Relaxed structures: P212121 BaSiO3(001) on P63/mmc WSe2(0001)

3 cells of BaSiO3(001) on 8 of WSe2(0001), with [010] along [1-100]; the film is strained by +2.5% and −3.7% in the plane and +0.6% along its normal. The learned potential PET-MAD placed the film on the substrate, for up to three pairs of terminations. DFT then relaxed up to 6 Å on each side of the interface, with the rest of the substrate held and the rest of the film rigid, and the same atoms of each slab alone.

The interface (18 Ba, 54 O, 64 Se, 18 Si and 32 W atoms), relaxed in r2SCAN+rVV10:
186
Lattice="0 5.7146 0 -13.1973 0 0 0 0 56" pbc="T T F"
Se -11.541 0.946 6.694
Se -8.242 0.946 6.694
Se -4.942 0.946 6.694
Se -1.643 0.946 6.694
Se -13.191 3.803 6.694
Se -9.892 3.803 6.694
Se -6.592 3.803 6.694
Se -3.293 3.803 6.694
W -13.194 1.898 8.357
W -9.894 1.898 8.357
W -6.595 1.898 8.357
W -3.296 1.898 8.357
W -11.544 4.755 8.357
W -8.245 4.755 8.357
W -4.945 4.755 8.357
W -1.646 4.755 8.357
Se -11.544 0.945 10.018
Se -8.245 0.945 10.018
Se -4.945 0.945 10.018
Se -1.646 0.945 10.018
Se -13.193 3.803 10.018
Se -9.894 3.803 10.018
Se -6.595 3.803 10.018
Se -3.296 3.803 10.018
Se -9.898 1.905 13.334
Se -6.599 1.905 13.334
Se -3.299 1.905 13.334
Se 0 1.905 13.334
Se -11.548 4.762 13.334
Se -8.248 4.762 13.334
Se -4.949 4.762 13.334
Se -1.65 4.762 13.334
W -11.548 0.952 15
W -8.248 0.952 15
W -4.949 0.952 15
W -1.65 0.952 15
W -9.898 3.81 15
W -6.599 3.81 15
W -3.299 3.81 15
W 0 3.81 15
Se -9.898 1.905 16.666
Se -6.599 1.905 16.666
Se -3.299 1.905 16.666
Se 0 1.905 16.666
Se -11.548 4.762 16.666
Se -8.248 4.762 16.666
Se -4.949 4.762 16.666
Se -1.65 4.762 16.666
Se -11.548 0.952 19.875
Se -8.248 0.952 19.875
Se -4.949 0.952 19.875
Se -1.65 0.952 19.875
Se -9.898 3.81 19.875
Se -6.599 3.81 19.875
Se -3.299 3.81 19.875
Se 0 3.81 19.875
W -9.898 1.905 21.542
W -6.599 1.905 21.542
W -3.299 1.905 21.542
W 0 1.905 21.542
W -11.548 4.762 21.542
W -8.248 4.762 21.542
W -4.949 4.762 21.542
W -1.65 4.762 21.542
Se -11.548 0.952 23.208
Se -8.248 0.952 23.208
Se -4.949 0.952 23.208
Se -1.65 0.952 23.208
Se -9.898 3.81 23.208
Se -6.599 3.81 23.208
Se -3.299 3.81 23.208
Se 0 3.81 23.208
Se -9.903 1.871 26.476
Se -6.608 1.877 26.47
Se -3.306 1.881 26.459
Se -0.002 1.878 26.467
Se -11.551 4.742 26.467
Se -8.255 4.741 26.467
Se -4.958 4.744 26.47
Se -1.653 4.745 26.469
W -11.556 0.929 28.146
W -8.251 0.926 28.148
W -4.951 0.942 28.139
W -1.659 0.943 28.136
W -9.903 3.78 28.128
W -6.61 3.78 28.131
W -3.306 3.778 28.125
W 0 3.779 28.129
Se -9.904 1.877 29.814
Se -6.602 1.881 29.817
Se -3.304 1.889 29.815
Se -0.009 1.883 29.815
Se -11.553 4.732 29.795
Se -8.256 4.73 29.799
Se -4.951 4.742 29.779
Se -1.658 4.744 29.775
O -12.177 5.637 32.76
O -7.747 5.646 32.759
O -3.364 5.63 32.752
Ba -10.026 4.041 33.053
Ba -5.633 4.018 33.105
Ba -1.225 4.015 33.119
O -12.164 2.61 33.598
O -7.794 2.616 33.605
O -3.383 2.603 33.601
Si -3.673 1.04 33.837
Si -12.469 1.052 33.841
Si -8.072 1.052 33.841
O -9.697 0.937 34.211
O -5.299 0.949 34.216
O -0.897 0.972 34.224
O -11.9 0.624 35.365
O -7.501 0.632 35.366
O -3.101 0.617 35.362
Si -10.286 0.46 35.689
Si -5.886 0.469 35.694
Si -1.486 0.473 35.696
O -9.995 4.605 35.896
O -5.596 4.615 35.908
O -1.187 4.62 35.905
Ba -12.228 3.195 36.56
Ba -7.84 3.198 36.559
Ba -3.437 3.198 36.561
O -9.954 1.475 36.886
O -5.554 1.486 36.89
O -1.165 1.489 36.894
O -12.074 4.356 38.922
O -7.675 4.356 38.922
O -3.276 4.356 38.922
Ba -9.815 0.353 39.239
Ba -5.415 0.353 39.239
Ba -1.016 0.353 39.239
O -12.058 1.752 39.837
O -7.659 1.752 39.837
O -3.26 1.752 39.837
Si -11.772 3.309 40.099
Si -7.373 3.309 40.099
Si -2.974 3.309 40.099
O -10.161 3.445 40.465
O -5.762 3.445 40.465
O -1.363 3.445 40.465
O -12.36 3.784 41.582
O -7.961 3.784 41.582
O -3.562 3.784 41.582
Si -9.572 3.918 41.949
Si -5.173 3.918 41.949
Si -0.774 3.918 41.949
O -9.86 5.475 42.213
O -5.461 5.475 42.213
O -1.062 5.475 42.213
Ba -12.015 1.159 42.809
Ba -7.616 1.159 42.809
Ba -3.217 1.159 42.809
O -9.873 2.869 43.124
O -5.474 2.869 43.124
O -1.075 2.869 43.124
O -12.13 0.033 45.161
O -7.731 0.033 45.161
O -3.332 0.033 45.161
Ba -10.022 4.013 45.499
Ba -5.623 4.013 45.499
Ba -1.224 4.013 45.499
O -12.179 2.606 46.174
O -7.78 2.606 46.174
O -3.381 2.606 46.174
Si -12.467 1.032 46.368
Si -8.068 1.032 46.368
Si -3.669 1.032 46.368
O -9.682 0.86 46.684
O -5.283 0.86 46.684
O -0.884 0.86 46.684
O -11.879 0.541 47.841
O -7.48 0.541 47.841
O -3.081 0.541 47.841
Si -10.252 0.469 48.22
Si -5.853 0.469 48.22
Si -1.454 0.469 48.22
O -9.959 4.63 48.498
O -5.56 4.63 48.498
O -1.161 4.63 48.498
Ba -12.216 3.177 48.99
Ba -7.817 3.177 48.99
Ba -3.418 3.177 48.99
O -9.952 1.625 49.269
O -5.553 1.625 49.269
O -1.154 1.625 49.269

The strained slab of P212121 BaSiO3(001) alone (18 Ba, 54 O and 18 Si atoms), relaxed in r2SCAN+rVV10:
90
Lattice="0 5.7146 0 -13.1973 0 0 0 0 30.24" pbc="T T F"
O -12.173 5.601 6.864
O -7.774 5.601 6.864
O -3.374 5.601 6.864
Ba -10.031 4.031 7.174
Ba -5.632 4.03 7.174
Ba -1.233 4.03 7.174
O -12.18 2.587 7.662
O -7.782 2.587 7.662
O -3.382 2.587 7.662
Si -12.473 1.031 7.927
Si -8.075 1.031 7.927
Si -3.675 1.03 7.927
O -9.701 0.949 8.305
O -5.302 0.949 8.306
O -0.903 0.95 8.306
O -11.904 0.627 9.458
O -7.505 0.627 9.457
O -3.106 0.628 9.457
Si -10.29 0.458 9.78
Si -5.891 0.458 9.78
Si -1.492 0.458 9.78
O -10.001 4.599 9.973
O -5.602 4.599 9.972
O -1.203 4.599 9.971
Ba -12.243 3.186 10.652
Ba -7.844 3.186 10.652
Ba -3.445 3.186 10.652
O -9.957 1.465 10.982
O -5.558 1.465 10.982
O -1.159 1.465 10.982
O -12.094 4.338 13.019
O -7.695 4.338 13.019
O -3.296 4.338 13.019
Ba -9.835 0.336 13.336
Ba -5.436 0.336 13.336
Ba -1.036 0.336 13.336
O -12.078 1.734 13.934
O -7.679 1.734 13.934
O -3.28 1.734 13.934
Si -11.792 3.292 14.195
Si -7.393 3.292 14.195
Si -2.994 3.292 14.195
O -10.181 3.428 14.562
O -5.782 3.428 14.562
O -1.383 3.428 14.562
O -12.38 3.767 15.679
O -7.981 3.767 15.679
O -3.582 3.767 15.679
Si -9.592 3.901 16.046
Si -5.193 3.901 16.046
Si -0.794 3.901 16.046
O -9.88 5.457 16.311
O -5.481 5.457 16.311
O -1.082 5.457 16.311
Ba -12.035 1.141 16.906
Ba -7.636 1.141 16.906
Ba -3.237 1.141 16.906
O -9.893 2.852 17.221
O -5.494 2.852 17.221
O -1.095 2.852 17.221
O -12.15 0.016 19.259
O -7.751 0.016 19.259
O -3.352 0.016 19.259
Ba -10.042 3.996 19.596
Ba -5.643 3.996 19.596
Ba -1.244 3.996 19.596
O -12.199 2.588 20.271
O -7.8 2.588 20.271
O -3.401 2.588 20.271
Si -12.487 1.015 20.465
Si -8.088 1.015 20.465
Si -3.689 1.015 20.465
O -9.702 0.842 20.781
O -5.303 0.842 20.781
O -0.904 0.842 20.781
O -11.899 0.524 21.938
O -7.5 0.524 21.938
O -3.101 0.524 21.938
Si -10.272 0.452 22.317
Si -5.873 0.452 22.317
Si -1.474 0.452 22.317
O -9.979 4.613 22.595
O -5.58 4.613 22.595
O -1.181 4.613 22.595
Ba -12.236 3.16 23.087
Ba -7.837 3.16 23.087
Ba -3.438 3.16 23.087
O -9.972 1.608 23.366
O -5.573 1.608 23.366
O -1.174 1.608 23.366
